Relaxed crystal structures

BaGa2O4 (P63), relaxed in HSE06:
{"group": "P6_3", "cell": {"a": 10.739, "c": 8.85}, "sites": [["Ba", "2a", 0, 0, 0], ["Ba", "6c", 0.0178, 0.5089, 0.487], ["Ga", "2b", "1/3", "2/3", 0.2899], ["Ga", "2b", "1/3", "2/3", 0.7114], ["Ga", "6c", 0.1486, 0.8244, 0.7927], ["Ga", "6c", 0.1509, 0.8218, 0.1775], ["O", "2b", "1/3", "2/3", 0.501], ["O", "6c", 0.0004, 0.6856, 0.6771], ["O", "6c", 0.0057, 0.8314, 0.2747], ["O", "6c", 0.0769, 0.77, 0.9851], ["O", "6c", 0.1701, 0.6681, 0.2371], ["O", "6c", 0.1755, 0.4956, 0.7688]]}

Ba2ZnO3 (C2/c), relaxed in HSE06:
{"group": "C2/c", "cell": {"a": 5.894, "b": 11.363, "c": 12.527, "beta": 93.21}, "sites": [["Ba", "8f", 0.2353, 0.2056, 0.3476], ["Ba", "8f", 0.2387, 0.1038, 0.9248], ["Zn", "8f", 0.2298, 0.498, 0.8361], ["O", "4e", 0, 0.0057, 0.25], ["O", "4e", 0, 0.4067, 0.25], ["O", "8f", 0.1764, 0.3294, 0.8678], ["O", "8f", 0.2221, 0.0985, 0.5349]]}
